Relaxed point defects in Zn3TeS3Mg (P3m1)

Each is one defect in a periodic cell, named by the atoms that it adds and removes. Nearby atoms may have rearranged, and its site needn't be the most stable one. Unless it was free, the lattice is the bulk crystal's, which may come from another functional.

S in place of one Mg atom (Mg6S22Te7Zn21, charge -4), loosely relaxed in r2SCAN+rVV10:
56
Lattice="-7.953 -6.8875 0 -9.9412 3.4437 0 0 0 -12.9989" pbc="T T T"
Zn -9.965 3.381 -12.985
Te -12.009 -4.616 -11.876
Te -8.021 -4.623 -11.872
Te -13.972 -1.204 -11.858
Te -10.023 -1.196 -11.878
Te -2.061 -1.169 -11.889
Te -5.995 -1.228 -11.836
Te -8.005 2.189 -11.845
Zn -8.012 -4.716 -9.173
Zn -12.06 -4.604 -9.211
Zn -13.967 -1.196 -9.193
Zn -9.989 -1.156 -9.232
Zn -6.024 -1.226 -9.166
Zn -1.988 -1.087 -9.241
Zn -8.075 2.225 -9.124
S -10.065 -3.461 -8.592
S -11.992 0.029 -8.593
S -14.029 -3.483 -8.485
S -6.014 -3.545 -8.526
S -8.002 -0.145 -8.461
S -4.039 -0.014 -8.55
S -9.999 3.389 -8.503
Mg -10.319 -3.072 -6.154
Mg -11.99 0.465 -6.129
Mg -5.902 -3.844 -5.995
Mg -3.891 0.128 -6.044
Mg -14.289 -3.49 -5.921
Mg -7.808 -0.837 -5.888
S -13.587 -1.148 -5.411
S -1.814 -0.774 -5.355
S -12.024 -4.472 -5.343
S -8.159 -3.291 -5.334
S -5.472 -1.491 -5.349
S -10.186 -0.812 -5.328
S -7.306 1.351 -5.175
S -16.504 -2.585 -5.11
Zn -7.627 -4.696 -3.504
Zn -8.115 2.626 -3.511
Zn -9.976 -1.198 -3.05
Zn -5.976 -1.185 -3.107
Zn -13.852 -1.148 -3.113
Zn -2.007 -1.065 -3.116
Zn -12.007 -4.534 -3.02
S -10.027 -3.468 -2.335
S -5.89 -3.488 -2.311
S -13.98 -3.41 -2.305
S -7.967 -0.21 -2.276
S -4.033 0.026 -2.305
S -0.062 0.006 -2.25
S -11.944 0.055 -2.298
Zn -10.023 -3.491 -0.069
Zn -14.02 -3.495 -0.022
Zn -6.021 -3.518 -0.027
Zn -7.992 -0.137 -0.028
Zn -12.002 -0.022 -0.019
Zn -4.055 -0.027 -0.02

S in place of one Zn atom (Mg7S22Te7Zn20, charge +2), loosely relaxed in r2SCAN+rVV10:
56
Lattice="-7.953 -6.8875 0 -9.9412 3.4437 0 0 0 -12.9989" pbc="T T T"
S -9.934 3.404 -12.551
Te -12.066 -4.621 -11.872
Te -9.852 -1.241 -11.871
Te -5.948 -1.144 -11.887
Te -13.897 -1.048 -11.875
Te -8.036 -4.506 -11.787
Te -1.962 -1.213 -11.747
Te -7.91 2.286 -11.743
Zn -11.928 -4.581 -9.199
Zn -9.936 -1.154 -9.192
Zn -13.911 -1.143 -9.201
Zn -5.953 -1.143 -9.207
Zn -7.949 -4.579 -9.038
Zn -1.972 -1.147 -8.969
Zn -7.954 2.296 -8.978
S -13.905 -3.426 -8.553
S -9.962 -3.444 -8.552
S -5.943 -3.434 -8.563
S -11.917 -0.025 -8.552
S -7.948 -0.026 -8.554
S -3.982 0.013 -8.56
S -7.948 -6.875 -8.469
Mg -13.899 -3.426 -6.088
Mg -9.968 -3.425 -6.088
Mg -5.937 -3.419 -6.097
Mg -11.936 -0.026 -6.086
Mg -7.951 -0.036 -6.087
Mg -4.011 0.02 -6.093
Mg -7.954 -6.877 -5.912
S -7.951 -4.521 -5.4
S -2.042 -1.17 -5.404
S -7.908 2.265 -5.4
S -11.933 -4.586 -5.325
S -13.924 -1.145 -5.316
S -9.947 -1.141 -5.321
S -5.964 -1.144 -5.314
Zn -7.954 -4.609 -3.075
Zn -1.957 -1.116 -3.076
Zn -7.982 2.326 -3.071
Zn -11.938 -4.582 -3.009
Zn -13.919 -1.126 -2.999
Zn -9.936 -1.139 -3.004
Zn -5.959 -1.138 -2.998
S -7.954 -6.875 -2.589
S -13.935 -3.431 -2.337
S -9.948 -3.446 -2.338
S -5.986 -3.441 -2.33
S -11.92 0.019 -2.337
S -7.948 0.023 -2.336
S -3.957 -0.002 -2.331
Zn -10.095 -3.53 -0.086
Zn -6.005 -3.47 -0.064
Zn -13.956 -3.325 -0.081
Zn -11.822 -0.094 -0.082
Zn -7.954 -0.012 -0.075
Zn -3.94 -0.007 -0.069

S in place of one Zn atom (Mg7S22Te7Zn20, charge +1, atomic moments summing to 0.6 μB), loosely relaxed in r2SCAN+rVV10:
56
Lattice="-7.953 -6.8875 0 -9.9412 3.4437 0 0 0 -12.9989" pbc="T T T"
S -9.934 3.374 -12.305
Te -12.011 -4.585 -11.884
Te -9.895 -1.172 -11.894
Te -5.904 -1.168 -11.898
Te -13.905 -1.113 -11.895
Te -8.024 -4.432 -11.782
Te -2.092 -1.209 -11.734
Te -7.837 2.202 -11.743
Zn -11.935 -4.581 -9.216
Zn -9.941 -1.156 -9.223
Zn -13.911 -1.145 -9.226
Zn -5.956 -1.148 -9.23
Zn -7.951 -4.575 -9.105
Zn -7.948 2.284 -9.054
Zn -1.985 -1.141 -9.033
S -5.937 -3.435 -8.556
S -7.946 -6.88 -8.494
S -13.904 -3.426 -8.546
S -9.968 -3.441 -8.549
S -11.922 -0.027 -8.546
S -7.951 -0.042 -8.549
S -3.998 0.021 -8.543
Mg -13.903 -3.432 -6.093
Mg -9.962 -3.421 -6.096
Mg -5.939 -3.427 -6.103
Mg -11.939 -0.023 -6.093
Mg -7.953 -0.036 -6.096
Mg -4.009 0.022 -6.091
Mg -7.952 -6.88 -5.937
S -7.952 -4.526 -5.395
S -2.041 -1.168 -5.399
S -7.91 2.261 -5.392
S -11.929 -4.58 -5.325
S -13.924 -1.15 -5.315
S -9.95 -1.137 -5.316
S -5.965 -1.148 -5.319
Zn -7.95 -4.63 -3.062
Zn -1.934 -1.106 -3.063
Zn -8.005 2.332 -3.057
Zn -11.937 -4.577 -3.005
Zn -13.917 -1.131 -2.992
Zn -9.941 -1.139 -2.993
Zn -5.961 -1.146 -3
S -7.953 -6.873 -2.533
S -13.936 -3.441 -2.345
S -9.945 -3.444 -2.345
S -5.98 -3.445 -2.329
S -11.928 0.023 -2.334
S -7.945 0.013 -2.338
S -3.961 0.001 -2.349
Zn -10.053 -3.471 -0.079
Zn -5.984 -3.485 -0.051
Zn -13.953 -3.377 -0.077
Zn -11.87 -0.029 -0.061
Zn -7.921 -0.048 -0.065
Zn -3.943 0.049 -0.083

Te in place of one Zn atom (Mg7S21Te8Zn20, charge +2), loosely relaxed in r2SCAN+rVV10:
56
Lattice="-7.953 -6.8875 0 -9.9412 3.4437 0 0 0 -12.9989" pbc="T T T"
Te -9.929 3.387 -12.866
Te -11.947 -4.614 -11.886
Te -5.965 -1.161 -11.863
Te -13.941 -1.129 -11.89
Te -9.911 -1.147 -11.874
Te -7.977 -4.437 -11.716
Te -2.105 -1.25 -11.674
Te -7.799 2.22 -11.663
Zn -11.927 -4.583 -9.219
Zn -9.944 -1.155 -9.214
Zn -13.913 -1.147 -9.222
Zn -5.963 -1.144 -9.204
Zn -7.948 -4.599 -8.959
Zn -1.973 -1.142 -8.897
Zn -7.961 2.297 -8.904
S -13.893 -3.426 -8.551
S -9.966 -3.441 -8.556
S -5.933 -3.435 -8.561
S -11.925 -0.035 -8.551
S -3.999 0.021 -8.555
S -7.961 -0.039 -8.549
S -7.951 -6.883 -8.391
Mg -13.869 -3.43 -6.098
Mg -9.979 -3.399 -6.104
Mg -5.911 -3.406 -6.107
Mg -7.959 -0.066 -6.097
Mg -11.955 -0.045 -6.098
Mg -4.04 0.04 -6.101
Mg -7.957 -6.875 -5.763
S -2.09 -1.188 -5.45
S -7.87 2.239 -5.453
S -7.949 -4.471 -5.448
S -11.913 -4.581 -5.305
S -13.931 -1.162 -5.302
S -9.963 -1.128 -5.306
S -5.968 -1.143 -5.3
Zn -7.956 -4.518 -3.132
Zn -2.032 -1.155 -3.13
Zn -7.906 2.281 -3.135
Zn -11.929 -4.583 -2.992
Zn -13.917 -1.137 -2.99
Zn -9.946 -1.135 -2.994
Zn -5.967 -1.129 -2.99
S -7.951 -6.87 -2.901
S -13.933 -3.445 -2.316
S -9.937 -3.439 -2.318
S -5.983 -3.438 -2.328
S -11.931 0.029 -2.316
S -7.957 0.028 -2.308
S -3.961 -0.005 -2.311
Zn -5.973 -3.447 -0.061
Zn -13.893 -3.404 -0.048
Zn -9.999 -3.438 -0.048
Zn -11.912 -0.073 -0.047
Zn -7.946 -0.025 -0.034
Zn -3.989 -0.004 -0.042

Te in place of one Zn atom (Mg7S21Te8Zn20, charge +1, atomic moments summing to 0.6 μB), loosely relaxed in r2SCAN+rVV10:
56
Lattice="-7.953 -6.8875 0 -9.9412 3.4437 0 0 0 -12.9989" pbc="T T T"
Zn -9.925 -3.476 -12.98
Zn -6.044 -3.547 -12.983
Zn -7.881 -0.052 -12.966
Zn -11.937 -0.031 -12.972
Te -11.945 -4.593 -11.883
Te -13.934 -1.174 -11.891
Te -9.911 -1.153 -11.887
Te -5.902 -1.236 -11.875
Te -8 -4.651 -11.766
Te -2.087 -1.196 -11.658
Te -7.774 2.187 -11.606
Zn -13.916 -1.132 -9.253
Zn -11.93 -4.567 -9.235
Zn -9.943 -1.143 -9.249
Zn -5.963 -1.138 -9.233
Zn -7.941 -4.568 -9.116
Zn -1.952 -1.1 -8.923
Zn -7.981 2.322 -8.895
S -9.966 -3.423 -8.567
S -5.929 -3.421 -8.562
S -11.926 -0.01 -8.557
S -13.891 -3.409 -8.533
S -7.959 -0.032 -8.537
S -4.005 0.037 -8.548
S -7.949 -6.845 -8.355
Mg -13.873 -3.415 -6.092
Mg -9.98 -3.368 -6.124
Mg -5.912 -3.389 -6.123
Mg -7.965 -0.066 -6.094
Mg -11.957 -0.034 -6.111
Mg -4.047 0.06 -6.106
Mg -7.966 -6.836 -5.759
S -2.1 -1.176 -5.457
S -7.877 2.247 -5.454
S -7.954 -4.423 -5.444
S -11.908 -4.559 -5.3
S -13.934 -1.145 -5.294
S -9.973 -1.107 -5.27
S -5.968 -1.13 -5.285
Zn -7.964 -4.435 -3.125
Zn -2.058 -1.154 -3.14
Zn -7.912 2.288 -3.139
S -7.973 -6.805 -2.984
Zn -11.925 -4.557 -2.981
Zn -13.936 -1.114 -2.973
Zn -5.972 -1.119 -2.964
Zn -9.959 -1.099 -2.942
S -13.947 -3.437 -2.307
S -9.949 -3.405 -2.285
S -5.987 -3.418 -2.286
S -3.961 0.018 -2.301
S -11.957 0.054 -2.277
S -7.948 0.05 -2.271
Te -9.866 2.884 -0.175
Zn -13.92 -3.44 -0.023
Zn -3.968 0.016 -0.017

Mg in place of one S atom (Mg8S20Te7Zn21, charge +2), relaxed in r2SCAN+rVV10:
56
Lattice="-7.953 -6.8875 0 -9.9412 3.4437 0 0 0 -12.9989" pbc="T T T"
Zn -11.899 -0.053 -12.986
Zn -7.964 -0.029 -12.981
Zn -9.937 3.423 -12.979
Te -11.943 -4.592 -11.86
Te -9.925 -1.168 -11.853
Te -5.963 -1.155 -11.86
Te -13.921 -1.13 -11.858
Te -7.954 -4.561 -11.801
Te -2.015 -1.171 -11.797
Te -7.92 2.289 -11.791
Mg -7.956 -6.869 -9.972
Zn -11.888 -4.579 -9.24
Zn -7.955 -4.028 -9.216
Zn -2.371 -1.363 -9.179
Zn -13.932 -1.206 -9.245
Zn -5.943 -1.156 -9.231
Zn -9.987 -1.087 -9.235
Zn -7.603 2.077 -9.154
S -13.844 -3.445 -8.476
S -10.002 -3.356 -8.469
S -5.886 -3.409 -8.474
S -11.986 -0.06 -8.475
S -7.937 -0.087 -8.49
S -4.03 0.031 -8.476
Mg -9.937 3.429 -6.323
Mg -13.915 -3.443 -5.999
Mg -9.944 -3.443 -5.992
Mg -5.968 -3.442 -5.994
Mg -11.93 -0.008 -5.998
Mg -7.942 -0.003 -6.011
Mg -3.975 -0.013 -5.998
S -7.955 -4.658 -5.355
S -11.933 -4.601 -5.276
S -13.92 -1.145 -5.267
S -9.931 -1.146 -5.27
S -1.933 -1.126 -5.347
S -7.999 2.321 -5.346
S -5.964 -1.149 -5.25
Zn -11.925 -4.594 -2.953
Zn -7.952 -4.616 -3.007
Zn -1.958 -1.142 -3.003
Zn -7.965 2.309 -3
Zn -13.913 -1.144 -2.944
Zn -9.932 -1.141 -2.946
Zn -5.961 -1.142 -2.928
S -13.927 -3.453 -2.284
S -9.925 -3.454 -2.289
S -5.984 -3.458 -2.291
S -11.923 0.012 -2.274
S -7.951 0.024 -2.271
S -3.947 -0.014 -2.287
S -9.937 3.441 -2.25
Zn -9.986 -3.458 -0.003
Zn -13.899 -3.398 0.001
Zn -5.939 -3.437 -0.006
Zn -4 0.016 -0.001

Mg in place of one S atom (Mg8S20Te7Zn21, charge -2), relaxed in r2SCAN+rVV10:
56
Lattice="-7.953 -6.8875 0 -9.9412 3.4437 0 0 0 -12.9989" pbc="T T T"
Zn -9.932 -3.451 -12.962
Zn -13.925 -3.479 -12.921
Zn -5.97 -3.438 -12.946
Zn -11.944 -0.005 -12.94
Zn -7.944 0.001 -12.942
Zn -3.994 -0.048 -12.928
Te -7.947 -4.817 -12.127
Te -1.848 -1.073 -12.008
Te -8.11 2.365 -12.003
Te -11.917 -4.609 -11.823
Te -13.922 -1.163 -11.816
Te -9.939 -1.16 -11.828
Te -5.985 -1.164 -11.784
Zn -7.947 -4.59 -9.484
Zn -2.088 -1.219 -9.423
Zn -7.85 2.225 -9.423
Zn -11.926 -4.589 -9.205
Zn -13.913 -1.166 -9.2
Zn -9.942 -1.162 -9.21
Zn -5.968 -1.165 -9.161
S -9.942 3.403 -8.892
S -13.919 -3.466 -8.489
S -9.905 -3.475 -8.544
S -5.992 -3.488 -8.534
S -11.932 -0.015 -8.497
S -7.957 -0.01 -8.493
S -3.972 -0.015 -8.495
Mg -0.002 -0.002 -6.578
Mg -9.914 -3.499 -6.068
Mg -6.023 -3.491 -6.059
Mg -13.99 -3.445 -6.017
Mg -3.91 -0.022 -6.025
Mg -11.898 0.051 -6.027
Mg -7.977 0.072 -6.026
S -7.966 -4.76 -5.358
S -11.954 -4.589 -5.302
S -9.93 -1.176 -5.306
S -13.914 -1.122 -5.301
S -5.971 -1.146 -5.343
S -1.828 -1.063 -5.324
S -8.118 2.394 -5.311
Mg -0.014 -0.009 -3.76
Zn -5.982 -1.112 -2.983
Zn -11.843 -4.551 -2.928
Zn -13.91 -1.186 -2.927
Zn -9.988 -1.073 -2.931
Zn -7.871 -4.582 -2.423
S -9.956 -3.313 -2.278
S -5.814 -3.319 -2.259
S -7.948 -0.104 -2.259
S -11.995 -0.047 -2.261
S -13.78 -3.436 -2.245
Zn -1.981 -1.027 -2.213
S -4.137 0.085 -2.246
Zn -7.993 2.361 -2.196
Zn -7.965 -6.794 -1.294

Mg in place of one S atom (Mg8S20Te7Zn21, charge -4), loosely relaxed in r2SCAN+rVV10:
56
Lattice="-7.953 -6.8875 0 -9.9412 3.4437 0 0 0 -12.9989" pbc="T T T"
Zn -13.997 -3.43 -12.979
Zn -11.945 0.123 -12.955
Zn -7.965 0.078 -12.943
Te -11.932 -4.523 -11.904
Te -13.936 -1.082 -11.897
Te -9.972 -1.11 -11.854
Te -5.953 -1.091 -11.881
Te -1.849 -1.001 -11.872
Te -8.102 2.414 -11.872
Te -7.963 -4.512 -11.685
Zn -11.951 -4.52 -9.291
Zn -9.95 -1.163 -9.251
Zn -13.886 -1.068 -9.287
Zn -5.992 -1.119 -9.265
Zn -2.037 -1.079 -9.269
Zn -7.952 2.328 -9.268
Zn -7.924 -4.571 -9.076
S -13.881 -3.345 -8.588
S -11.912 0.022 -8.558
S -4.07 0.099 -8.56
S -9.984 -3.43 -8.502
S -5.889 -3.385 -8.49
S -7.978 -0.028 -8.548
S -0.015 -0.004 -8.469
Mg -13.85 -3.411 -6.158
Mg -11.964 -0.019 -6.1
Mg -7.975 -0.043 -6.087
Mg -4.07 0.048 -6.129
Mg -5.972 -3.458 -6.022
Mg -9.903 -3.447 -6.048
Mg -9.946 3.429 -5.928
S -7.832 2.264 -5.555
S -2.13 -1.165 -5.532
S -7.947 -4.571 -5.402
S -11.913 -4.567 -5.298
S -13.911 -1.167 -5.278
S -9.979 -1.14 -5.286
S -5.991 -1.148 -5.299
Zn -15.937 -3.835 -3.204
Zn -1.944 -0.404 -3.174
Zn -11.841 -4.493 -2.911
Zn -9.97 -1.33 -2.882
Zn -5.983 -1.184 -2.913
Zn -13.887 -1.086 -2.872
Zn -7.938 -5.95 -2.762
S -9.867 -3.514 -2.275
S -13.786 -3.371 -2.277
S -5.853 -3.383 -2.27
S -11.871 -0.051 -2.257
S -4.138 0.119 -2.29
S -8.014 -0.172 -2.238
Mg -9.891 1.733 -2.052
Zn -7.924 -6.479 -0.449
Zn -9.889 -3.419 -0.011
Zn -6.043 -3.416 -0.021
Zn -3.915 0.017 -0.002

Mg in place of one S atom (Mg8S20Te7Zn21, charge +1, atomic moments summing to 0.5 μB), relaxed in r2SCAN+rVV10:
56
Lattice="-7.953 -6.8875 0 -9.9412 3.4437 0 0 0 -12.9989" pbc="T T T"
Zn -17.753 -3.361 -12.988
Zn -13.923 -3.403 -12.98
Zn -5.97 -3.442 -12.997
Zn -11.882 -0.023 -12.964
Zn -7.955 0.041 -12.967
Zn -3.96 0.043 -12.976
Te -11.923 -4.56 -11.87
Te -9.906 -1.164 -11.872
Te -13.912 -1.109 -11.87
Te -5.946 -1.135 -11.891
Te -7.949 -4.531 -11.76
Te -1.943 -1.12 -11.802
Te -7.905 2.306 -11.736
Mg -7.954 -6.866 -9.945
Zn -2.613 -1.499 -9.317
Zn -11.928 -4.555 -9.242
Zn -13.991 -1.258 -9.233
Zn -5.99 -1.197 -9.25
Zn -9.962 -1.117 -9.246
Zn -8.033 -4.446 -8.872
Zn -7.94 2.138 -8.837
S -13.91 -3.491 -8.49
S -5.919 -3.436 -8.494
S -10.053 -3.336 -8.47
S -7.939 -0.161 -8.47
S -12.011 -0.094 -8.505
S -4.063 0.027 -8.496
Mg -17.811 -3.415 -6.529
Mg -13.893 -3.431 -6.029
Mg -9.944 -3.432 -6.015
Mg -5.944 -3.43 -6.031
Mg -11.91 0.022 -6.031
Mg -7.93 -0.012 -6.012
Mg -3.939 -0.015 -6.023
S -7.937 -4.649 -5.384
S -1.86 -1.085 -5.404
S -7.985 2.332 -5.369
S -11.924 -4.604 -5.273
S -13.893 -1.129 -5.269
S -9.931 -1.136 -5.255
S -5.932 -1.142 -5.247
Zn -1.917 -1.118 -3.051
Zn -7.934 -4.607 -3.041
Zn -7.95 2.322 -3.028
Zn -11.916 -4.589 -2.95
Zn -13.9 -1.133 -2.945
Zn -9.921 -1.125 -2.931
Zn -5.936 -1.134 -2.923
S -17.864 -3.429 -2.268
S -13.915 -3.442 -2.283
S -9.912 -3.446 -2.304
S -5.97 -3.449 -2.295
S -11.913 0.04 -2.269
S -7.929 0.038 -2.273
S -3.912 -0.011 -2.279
Zn -9.932 -3.467 -0.007

Mg in place of one S atom (Mg8S20Te7Zn21, charge -1, atomic moments summing to 0.6 μB), loosely relaxed in r2SCAN+rVV10:
56
Lattice="-7.953 -6.8875 0 -9.9412 3.4437 0 0 0 -12.9989" pbc="T T T"
Zn -5.984 -3.433 -12.957
Zn -11.934 -0.029 -12.956
Zn -4.01 -0.02 -12.958
Zn -13.929 -3.438 -12.911
Zn -9.962 -3.438 -12.929
Zn -7.906 -0.028 -12.887
Te -1.826 -1.053 -12.21
Te -7.955 -4.722 -12.049
Te -8.072 2.349 -11.98
Te -11.948 -4.605 -11.824
Te -9.929 -1.15 -11.814
Te -5.932 -1.175 -11.776
Te -13.921 -1.118 -11.82
Zn -1.938 -1.117 -9.507
Zn -7.921 -4.493 -9.429
Zn -7.805 2.256 -9.379
Zn -11.888 -4.57 -9.204
Zn -13.866 -1.118 -9.204
Zn -9.905 -1.127 -9.197
Zn -5.91 -1.141 -9.154
S -17.838 -3.425 -8.871
S -5.945 -3.454 -8.52
S -13.872 -3.427 -8.506
S -9.895 -3.434 -8.514
S -7.903 0.019 -8.501
S -3.877 -0.01 -8.542
S -11.886 0.082 -8.547
Mg -7.971 -6.875 -6.552
Mg -3.906 -0.02 -6.055
Mg -11.885 0.055 -6.06
Mg -9.912 -3.496 -6.034
Mg -6.013 -3.491 -6.049
Mg -13.978 -3.429 -6.043
Mg -7.953 0.071 -6.031
S -7.956 -4.76 -5.3
S -11.965 -4.594 -5.304
S -9.917 -1.162 -5.302
S -13.896 -1.113 -5.302
S -5.952 -1.149 -5.33
S -8.106 2.403 -5.336
S -1.836 -1.068 -5.238
Mg -17.723 -3.423 -3.745
Zn -5.966 -1.198 -2.981
Zn -11.967 -4.567 -2.945
Zn -13.971 -1.211 -2.94
Zn -9.992 -1.097 -2.944
Zn -2.064 -1.149 -2.604
Zn -8.104 -4.624 -2.303
S -5.942 -3.431 -2.277
S -12.017 -0.071 -2.279
S -4.093 0.035 -2.278
S -13.926 -3.471 -2.243
S -10.089 -3.318 -2.248
S -7.933 -0.198 -2.219
Zn -8.095 2.175 -2.032
Zn -0.16 -0.013 -1.205

Mg in place of one S atom (Mg8S20Te7Zn21, charge -3, atomic moments summing to 0.5 μB), loosely relaxed in r2SCAN+rVV10:
56
Lattice="-7.953 -6.8875 0 -9.9412 3.4437 0 0 0 -12.9989" pbc="T T T"
Zn -13.979 -3.409 -12.982
Zn -3.931 0.025 -12.998
Zn -11.931 0.098 -12.939
Zn -7.953 0.058 -12.944
Te -11.946 -4.534 -11.89
Te -13.933 -1.068 -11.879
Te -5.944 -1.079 -11.857
Te -1.885 -1.007 -11.886
Te -8.061 2.401 -11.894
Te -9.952 -1.12 -11.844
Te -7.955 -4.481 -11.735
Zn -11.926 -4.52 -9.276
Zn -13.904 -1.077 -9.263
Zn -2.016 -1.084 -9.268
Zn -7.946 2.326 -9.272
Zn -9.949 -1.168 -9.231
Zn -5.995 -1.131 -9.241
Zn -7.929 -4.566 -9.125
S -13.885 -3.365 -8.596
S -11.916 0.021 -8.568
S -7.978 -0.013 -8.553
S -4.043 0.08 -8.587
S -7.957 -6.877 -8.506
S -9.955 -3.435 -8.471
S -5.922 -3.402 -8.463
Mg -13.832 -3.414 -6.166
Mg -4.079 0.025 -6.157
Mg -11.948 -0.032 -6.116
Mg -7.976 -0.046 -6.095
Mg -9.867 -3.496 -6.002
Mg -6.001 -3.494 -5.982
Mg -9.948 3.411 -5.996
S -7.832 2.27 -5.558
S -2.123 -1.172 -5.539
S -11.913 -4.595 -5.301
S -13.899 -1.162 -5.28
S -9.967 -1.166 -5.289
S -6.003 -1.163 -5.295
S -7.939 -4.651 -5.23
Zn -15.882 -3.797 -3.254
Zn -2.045 -0.373 -3.23
Zn -11.875 -4.477 -2.923
Zn -9.964 -1.346 -2.898
Zn -6.03 -1.164 -2.929
Zn -13.846 -0.999 -2.899
Zn -7.979 -6.049 -2.742
S -9.874 -3.534 -2.277
S -5.844 -3.366 -2.277
S -13.767 -3.286 -2.28
S -8.061 -0.09 -2.25
S -11.808 0.026 -2.253
S -4.192 0.137 -2.29
Mg -9.898 1.762 -2.078
Zn -7.943 -6.527 -0.348
Zn -9.927 -3.419 -0.014
Zn -6.009 -3.384 -0.021

Mg in place of one Te atom (Mg8S21Te6Zn21, charge +2), loosely relaxed in r2SCAN+rVV10:
56
Lattice="-7.953 -6.8875 0 -9.9412 3.4437 0 0 0 -12.9989" pbc="T T T"
Zn -13.743 -3.39 -12.97
Zn -3.966 -0.146 -12.981
Zn -7.899 -6.24 -12.941
Zn -8.104 0.149 -12.947
Te -11.728 -4.667 -11.991
Te -14.122 -1.022 -11.994
Te -9.985 -1.363 -11.939
Te -6.123 -1.259 -11.935
Te -1.792 -1.033 -11.928
Te -7.959 2.513 -11.938
Mg -7.981 -3.059 -10.542
Zn -11.912 -4.623 -9.372
Zn -13.901 -1.21 -9.391
Zn -2.023 -1.149 -9.306
Zn -5.945 -0.979 -9.282
Zn -9.999 -0.92 -9.318
Zn -7.88 2.349 -9.319
S -6.081 -3.458 -8.704
S -9.826 -3.446 -8.697
S -13.845 -3.445 -8.597
S -12.006 0.009 -8.587
S -7.966 0.045 -8.591
S -3.964 0.016 -8.567
S -9.93 3.293 -8.492
Zn -7.956 -4.792 -8.087
Mg -13.904 -3.443 -6.115
Mg -9.997 -3.375 -6.14
Mg -5.907 -3.376 -6.149
Mg -11.953 0.001 -6.097
Mg -7.955 0.021 -6.101
Mg -3.986 0.013 -6.084
Mg -9.93 3.27 -6.01
S -7.951 -4.617 -5.585
S -11.908 -4.578 -5.337
S -2.031 -1.165 -5.283
S -13.944 -1.146 -5.346
S -9.945 -1.122 -5.334
S -5.983 -1.133 -5.321
S -7.895 2.285 -5.261
Zn -7.951 -4.603 -3.113
Zn -11.904 -4.596 -2.984
Zn -13.925 -1.153 -2.995
Zn -9.922 -1.153 -2.98
Zn -6.007 -1.145 -2.969
Zn -1.992 -1.133 -2.946
Zn -7.928 2.326 -2.919
S -7.949 -6.819 -2.294
S -9.869 -3.479 -2.316
S -6.031 -3.475 -2.329
S -13.867 -3.433 -2.289
S -11.927 -0.008 -2.306
S -7.981 0.02 -2.267
S -4.005 -0.022 -2.288
Zn -9.359 -3.898 -0.034
Zn -6.56 -3.807 -0.037
Zn -12.012 0.079 -0.018

Mg in place of one Te atom (Mg8S21Te6Zn21, charge +4), loosely relaxed in r2SCAN+rVV10:
56
Lattice="-7.953 -6.8875 0 -9.9412 3.4437 0 0 0 -12.9989" pbc="T T T"
Te -11.838 -4.743 -11.902
Te -9.918 -1.284 -11.88
Te -6.069 -1.265 -11.866
Te -13.976 -1.238 -11.911
Te -1.936 -1.131 -11.878
Te -7.92 2.383 -11.901
Mg -7.978 -2.519 -10.094
Zn -11.922 -4.572 -9.272
Zn -13.972 -1.217 -9.287
Zn -7.895 2.282 -9.268
Zn -1.969 -1.142 -9.229
Zn -10.161 -0.982 -9.168
Zn -5.775 -1.002 -9.154
S -7.966 -0.095 -8.658
S -13.892 -3.47 -8.598
S -9.866 -3.429 -8.622
S -6.064 -3.444 -8.636
S -12.088 0.029 -8.556
S -3.879 0.06 -8.544
S -9.901 3.282 -8.494
Zn -7.958 -4.804 -8.073
Mg -7.953 -0.041 -6.155
Mg -13.909 -3.487 -6.134
Mg -9.994 -3.408 -6.066
Mg -5.908 -3.428 -6.079
Mg -11.973 -0.033 -6.086
Mg -3.975 -0.017 -6.075
Mg -9.941 3.238 -6.001
S -7.956 -4.66 -5.541
S -11.925 -4.617 -5.376
S -13.932 -1.208 -5.372
S -5.979 -1.156 -5.377
S -9.948 -1.128 -5.382
S -7.895 2.221 -5.359
S -2.043 -1.209 -5.313
Zn -11.954 -4.663 -3.068
Zn -13.873 -1.219 -3.063
Zn -9.934 -1.125 -3.065
Zn -6.006 -1.143 -3.059
Zn -7.878 2.231 -3.054
Zn -7.949 -4.658 -3.044
Zn -2.039 -1.228 -3.013
S -9.919 -3.485 -2.452
S -5.983 -3.493 -2.444
S -9.93 3.394 -2.439
S -13.882 -3.492 -2.346
S -11.928 -0.063 -2.293
S -4.009 -0.067 -2.34
S -7.969 -0.032 -2.304
Zn -10.217 -3.415 -0.248
Zn -5.701 -3.382 -0.237
Zn -9.914 3.139 -0.217
Zn -13.796 -3.54 -0.075
Zn -3.964 -0.134 -0.077
Zn -12.003 -0.004 -0.007
Zn -8.001 0.071 -0.023

Mg in place of one Te atom (Mg8S21Te6Zn21, charge -2), loosely relaxed in r2SCAN+rVV10:
56
Lattice="-7.953 -6.8875 0 -9.9412 3.4437 0 0 0 -12.9989" pbc="T T T"
Zn -12.212 0.091 -12.952
Zn -13.737 -3.358 -12.886
Zn -7.99 -0.096 -12.946
Zn -4.039 0.041 -12.894
Zn -9.297 -3.474 -12.784
Zn -7.106 -4.221 -12.385
Te -14.346 -1.045 -11.954
Te -1.854 -1.008 -11.961
Te -7.804 2.217 -11.954
Te -11.622 -4.498 -11.947
Te -5.989 -1.302 -11.927
Te -10.144 -1.067 -11.92
Zn -7.698 -5.859 -10.609
Mg -7.958 -3.386 -9.886
Zn -14.031 -1.09 -9.353
Zn -11.911 -4.434 -9.346
Zn -2.016 -1.148 -9.325
Zn -10.076 -0.951 -9.3
Zn -5.806 -0.978 -9.344
Zn -7.878 2.179 -9.321
S -13.94 -3.407 -8.595
S -7.92 -0.065 -8.574
S -12.067 0.054 -8.577
S -3.89 0.165 -8.576
S -10.06 -3.193 -8.516
S -5.854 -3.203 -8.473
S -9.898 3.104 -8.509
Mg -17.87 -3.437 -6.102
Mg -13.89 -3.418 -6.143
Mg -9.933 -3.362 -6.089
Mg -5.953 -3.371 -6.056
Mg -11.948 0.046 -6.126
Mg -7.95 0.035 -6.121
Mg -3.97 0.063 -6.123
S -7.955 -4.56 -5.379
S -11.907 -4.54 -5.298
S -13.91 -1.134 -5.339
S -9.95 -1.065 -5.291
S -5.953 -1.064 -5.3
S -2.004 -1.108 -5.327
S -7.905 2.322 -5.314
Zn -7.899 -4.532 -2.995
Zn -13.985 -1.1 -2.984
Zn -1.997 -1.124 -2.969
Zn -7.902 2.306 -2.954
Zn -11.874 -4.536 -2.927
Zn -5.946 -1.183 -2.942
Zn -9.945 -1.143 -2.926
S -9.919 3.432 -2.402
S -13.875 -3.411 -2.257
S -9.892 -3.412 -2.256
S -5.964 -3.425 -2.304
S -11.968 0.022 -2.288
S -7.948 0.007 -2.289
S -3.971 0.034 -2.268
Zn -7.729 -6.456 -0.08
